Relaxed structures from a DFT study of P on C's site next to interstitial C in SiC (P63mc); 4H polytype

They can include metastable forms, forms that only their symmetry keeps from distorting, and reference structures, such as a clean host or a free molecule. Many lattices were held, and may come from another functional. Learned potentials proposed many of the starting structures, and made any amorphous part.

A supercell with the defect (48 C, 1 P and 48 Si atoms, charge -1), relaxed in r2SCAN:
97
Lattice="9.2337 5.3311 0 -9.2337 5.3311 0 0 5.3311 10.0772" pbc="T T T"
Si -4.622 7.972 -0.001
Si -1.533 7.99 0
Si 1.569 8.01 0.008
Si 4.593 8.002 0.019
Si 1.619 2.689 0.067
Si 5.954 5.199 0.093
Si 0.067 5.435 0.069
Si 0.186 10.568 0.074
C -1.524 2.698 1.821
C 1.568 2.657 1.932
C -6.151 5.332 1.889
C -3.083 5.326 1.874
C 3.072 5.326 1.893
C 6.123 5.312 1.938
C 0.006 5.375 1.937
C -4.628 7.993 1.887
C -1.544 7.999 1.892
C 1.546 8.007 1.899
C 4.604 7.98 1.896
C 0.024 10.655 1.924
Si -0.018 1.808 2.493
Si -4.62 4.428 2.503
Si -1.536 4.433 2.497
Si 1.539 4.445 2.527
Si -6.147 7.096 2.549
Si -3.1 7.092 2.497
Si 0.007 7.131 2.544
Si 3.076 7.099 2.533
Si 6.185 7.134 2.482
Si -1.538 9.774 2.524
Si 4.593 4.426 2.561
Si 1.561 9.771 2.551
C -1.545 4.443 4.402
C 1.544 4.439 4.406
C -6.162 7.096 4.431
C -3.134 7.072 4.355
C 0.004 7.125 4.42
C 3.065 7.094 4.419
C 6.16 7.105 4.392
C 4.587 9.743 4.383
C -4.629 9.76 4.44
C -1.532 9.775 4.413
C 1.547 9.772 4.427
C -0.007 12.444 4.398
Si -3.121 5.295 4.982
Si 0.006 5.333 5.003
Si -7.703 7.999 5.034
Si -1.601 7.971 4.959
Si 4.615 7.975 5.023
Si 7.692 7.994 5.033
Si -3.079 10.66 5.037
Si 0.014 10.675 5.039
Si 3.069 5.326 5.055
Si -4.631 7.983 5.069
Si 1.538 8.006 5.058
Si 3.078 10.656 5.05
C -1.927 7.765 6.702
C 0.013 5.326 6.88
C -4.701 8.001 6.948
C 1.615 8.021 6.934
C 4.624 7.957 6.909
C 6.047 10.53 6.853
C -6.175 10.674 6.937
C -3.08 10.665 6.906
C 3.083 10.663 6.935
C 0.096 10.775 6.905
C -1.536 13.31 6.933
C 1.532 13.378 6.917
Si -1.647 6.088 7.259
Si 6.136 8.82 7.538
Si -4.62 11.534 7.543
Si 1.582 11.632 7.549
Si 4.604 11.553 7.547
Si -0.005 14.219 7.544
Si 1.523 6.253 7.563
Si -6.186 8.907 7.561
Si -3.11 8.895 7.56
Si 3.138 8.884 7.555
Si -1.514 11.506 7.56
Si 0.322 9.113 7.711
C -1.237 8.452 7.797
P -1.571 6.196 9.418
C 6.137 8.826 9.447
C -4.618 11.562 9.442
C 1.583 6.245 9.465
C -6.167 8.907 9.46
C -3.217 8.949 9.464
C 3.128 8.892 9.453
C -1.52 11.541 9.463
C 4.577 11.548 9.456
C 1.576 11.615 9.453
C 0.025 14.187 9.451
C 0.264 9.074 9.603
Si -1.465 8.314 9.71
Si -6.122 10.668 10.074
Si -3.098 10.673 10.07
Si 3.058 10.664 10.075

A supercell with the defect (48 C, 1 P and 48 Si atoms, charge -1), relaxed in HSE06:
97
Lattice="9.2337 5.3311 0 -9.2337 5.3311 0 0 5.3311 10.0772" pbc="T T T"
Si -4.622 7.97 -0.001
Si -1.533 7.989 0
Si 1.569 8.01 0.009
Si 4.592 8.001 0.017
Si 1.62 2.689 0.067
Si 5.95 5.195 0.095
Si 0.067 5.437 0.07
Si 0.187 10.568 0.075
C -1.524 2.699 1.817
C 1.569 2.657 1.933
C -6.151 5.332 1.889
C -3.084 5.326 1.874
C 3.072 5.326 1.893
C 6.121 5.311 1.94
C 0.006 5.376 1.938
C -4.628 7.993 1.887
C -1.544 7.998 1.893
C 1.545 8.007 1.9
C 4.603 7.98 1.896
C 0.024 10.655 1.924
Si -0.018 1.809 2.491
Si -4.621 4.427 2.502
Si -1.536 4.432 2.496
Si 1.539 4.445 2.527
Si -6.147 7.096 2.549
Si -3.1 7.092 2.497
Si 0.007 7.132 2.545
Si 3.076 7.099 2.533
Si 6.186 7.135 2.48
Si -1.539 9.774 2.523
Si 4.592 4.426 2.562
Si 1.561 9.772 2.552
C -1.545 4.443 4.402
C 1.544 4.439 4.406
C -6.162 7.096 4.431
C -3.133 7.072 4.356
C 0.003 7.126 4.422
C 3.066 7.093 4.419
C 6.161 7.104 4.391
C 4.586 9.743 4.383
C -4.63 9.759 4.441
C -1.532 9.776 4.412
C 1.547 9.773 4.427
C -0.006 12.445 4.396
Si -3.12 5.295 4.982
Si 0.006 5.333 5.003
Si -7.703 7.999 5.033
Si -1.602 7.973 4.959
Si 4.615 7.975 5.022
Si 7.692 7.994 5.033
Si -3.078 10.66 5.036
Si 0.015 10.675 5.038
Si 3.069 5.326 5.055
Si -4.631 7.983 5.07
Si 1.54 8.007 5.058
Si 3.079 10.656 5.05
C -1.932 7.771 6.705
C 0.011 5.328 6.881
C -4.706 8.001 6.948
C 1.621 8.022 6.933
C 4.627 7.956 6.909
C 6.046 10.53 6.853
C -6.176 10.675 6.937
C -3.08 10.663 6.906
C 3.083 10.663 6.935
C 0.097 10.775 6.903
C -1.536 13.308 6.934
C 1.53 13.38 6.917
Si -1.649 6.092 7.26
Si 6.137 8.819 7.539
Si -4.62 11.534 7.543
Si 1.583 11.633 7.549
Si 4.605 11.553 7.547
Si -0.007 14.22 7.544
Si 1.522 6.255 7.563
Si -6.189 8.908 7.562
Si -3.118 8.893 7.558
Si 3.141 8.884 7.555
Si -1.512 11.501 7.561
Si 0.326 9.114 7.711
C -1.227 8.437 7.799
P -1.574 6.195 9.421
C 6.137 8.825 9.447
C -4.618 11.561 9.442
C 1.583 6.246 9.465
C -6.167 8.907 9.46
C -3.216 8.947 9.461
C 3.129 8.892 9.453
C -1.52 11.541 9.463
C 4.576 11.547 9.457
C 1.575 11.616 9.452
C 0.025 14.187 9.452
C 0.265 9.076 9.603
Si -1.463 8.317 9.702
Si -6.122 10.669 10.074
Si -3.097 10.673 10.068
Si 3.056 10.664 10.075

A supercell with the defect (48 C, 1 P and 48 Si atoms, charge -1), relaxed in PBEsol:
97
Lattice="9.2337 5.3311 0 -9.2337 5.3311 0 0 5.3311 10.0772" pbc="T T T"
Si -4.62 7.97 -0.001
Si -1.532 7.99 -0.001
Si 1.567 8.011 0.008
Si 4.589 7.998 0.018
Si 1.628 2.684 0.069
Si 5.947 5.191 0.096
Si 0.067 5.443 0.071
Si 0.187 10.567 0.073
C -1.523 2.702 1.8
C 1.57 2.656 1.935
C -6.151 5.333 1.887
C -3.083 5.326 1.874
C 3.072 5.326 1.891
C 6.121 5.313 1.942
C 0.004 5.377 1.941
C -4.628 7.994 1.887
C -1.544 7.999 1.893
C 1.545 8.008 1.899
C 4.603 7.979 1.896
C 0.023 10.657 1.924
Si -0.018 1.808 2.489
Si -4.621 4.427 2.501
Si -1.536 4.436 2.497
Si 1.538 4.445 2.525
Si -3.099 7.093 2.497
Si 0.007 7.135 2.546
Si 3.075 7.097 2.532
Si 6.186 7.134 2.477
Si -1.539 9.776 2.522
Si 4.591 4.427 2.562
Si -6.145 7.095 2.551
Si 1.562 9.773 2.551
C -1.545 4.442 4.402
C 1.544 4.439 4.405
C -6.162 7.096 4.433
C -3.134 7.074 4.359
C 0.004 7.128 4.425
C 3.066 7.092 4.417
C 6.163 7.105 4.387
C 4.585 9.743 4.381
C -4.63 9.759 4.442
C -1.532 9.777 4.411
C 1.547 9.772 4.427
C -0.009 12.445 4.393
Si -3.12 5.296 4.981
Si 0.006 5.334 5.002
Si -7.704 7.999 5.031
Si -1.6 7.975 4.958
Si 4.616 7.974 5.02
Si 7.692 7.994 5.035
Si -3.079 10.66 5.035
Si 0.013 10.675 5.035
Si 3.068 5.326 5.056
Si -4.631 7.984 5.071
Si 1.541 8.007 5.058
Si 3.079 10.656 5.051
C -1.929 7.784 6.714
C 0.014 5.328 6.881
C -4.71 7.999 6.949
C 1.626 8.018 6.931
C 4.629 7.954 6.905
C 6.043 10.529 6.852
C -6.177 10.674 6.938
C -3.08 10.66 6.907
C 3.083 10.662 6.935
C 0.093 10.773 6.902
C -1.535 13.305 6.933
C 1.527 13.38 6.914
Si -1.647 6.088 7.256
Si 6.138 8.817 7.539
Si -4.621 11.533 7.542
Si 1.583 11.633 7.548
Si 4.605 11.552 7.548
Si -0.009 14.221 7.544
Si 1.522 6.254 7.564
Si -6.195 8.909 7.562
Si -3.136 8.895 7.562
Si 3.146 8.884 7.554
Si -1.515 11.499 7.562
Si 0.345 9.116 7.715
C -1.22 8.434 7.805
P -1.577 6.2 9.419
C 6.139 8.822 9.444
C 3.132 8.891 9.45
C -4.618 11.561 9.439
C 1.575 11.616 9.449
C 0.023 14.186 9.449
C 1.585 6.246 9.463
C -6.168 8.906 9.458
C -3.219 8.948 9.462
C -1.52 11.54 9.463
C 4.576 11.548 9.455
C 0.271 9.076 9.609
Si -1.463 8.322 9.74
Si -6.121 10.667 10.073
Si -3.097 10.676 10.068
Si 3.055 10.661 10.073

A supercell with the defect (48 C, 1 P and 48 Si atoms, charge -1), relaxed in RPBE:
97
Lattice="9.2337 5.3311 0 -9.2337 5.3311 0 0 5.3311 10.0772" pbc="T T T"
Si 1.567 8.011 0.008
Si 4.588 7.998 0.019
Si 1.627 2.684 0.069
Si 5.949 5.192 0.095
Si 0.067 5.441 0.071
Si 0.187 10.566 0.073
C -1.523 2.701 1.8
C 1.569 2.655 1.935
C -6.151 5.333 1.888
C -3.083 5.326 1.874
C 3.072 5.326 1.891
C 6.122 5.313 1.942
C 0.004 5.377 1.941
C -4.628 7.994 1.886
C -1.544 7.999 1.892
C 1.545 8.008 1.899
C 4.603 7.979 1.897
C 0.023 10.657 1.924
Si -0.018 1.809 2.489
Si -4.62 4.427 2.502
Si -1.536 4.435 2.497
Si 1.538 4.445 2.525
Si -3.099 7.093 2.496
Si 0.007 7.134 2.546
Si 3.074 7.098 2.533
Si 6.187 7.135 2.478
Si -1.538 9.776 2.522
Si 4.591 4.427 2.562
Si -6.145 7.095 2.551
Si 1.562 9.773 2.551
C -1.545 4.441 4.401
C 1.544 4.439 4.405
C -6.161 7.096 4.433
C -3.134 7.073 4.356
C 0.004 7.128 4.423
C 3.065 7.093 4.418
C 6.163 7.105 4.388
C 4.586 9.743 4.382
C -4.63 9.759 4.441
C -1.531 9.777 4.41
C 1.547 9.772 4.427
C -0.009 12.445 4.393
Si -3.12 5.296 4.982
Si 0.005 5.334 5.002
Si -7.704 7.999 5.031
Si -1.599 7.974 4.954
Si 4.616 7.974 5.02
Si 7.692 7.994 5.035
Si -3.079 10.66 5.035
Si 0.014 10.675 5.035
Si 3.068 5.325 5.056
Si -4.63 7.984 5.072
Si 1.541 8.007 5.057
Si 3.079 10.656 5.051
C -1.929 7.779 6.706
C 0.015 5.327 6.882
C 1.621 8.018 6.932
C 4.627 7.955 6.906
C 6.043 10.529 6.853
C -6.176 10.674 6.938
C -3.081 10.662 6.906
C 3.083 10.662 6.935
C 0.093 10.773 6.9
C -1.536 13.305 6.934
C 1.528 13.379 6.914
C -4.706 8 6.95
Si -1.647 6.089 7.257
Si 6.138 8.817 7.539
Si -4.621 11.533 7.542
Si 1.583 11.632 7.548
Si 4.606 11.553 7.549
Si -0.009 14.22 7.544
Si 1.522 6.253 7.564
Si -6.193 8.908 7.562
Si -3.128 8.896 7.564
Si 3.143 8.884 7.554
Si -1.515 11.499 7.561
Si 0.34 9.117 7.716
C -1.226 8.442 7.806
P -1.575 6.199 9.419
C 6.139 8.823 9.444
C 3.131 8.891 9.45
C -4.618 11.562 9.44
C 1.576 11.615 9.449
C 0.023 14.186 9.449
C 1.584 6.247 9.463
C -6.168 8.907 9.458
C -3.22 8.947 9.465
C -1.521 11.54 9.463
C 4.576 11.548 9.455
C 0.269 9.074 9.611
Si -1.465 8.319 9.739
Si -6.122 10.668 10.073
Si -3.097 10.675 10.069
Si 3.056 10.661 10.074
Si -4.62 13.302 10.076
Si -1.532 13.321 10.076
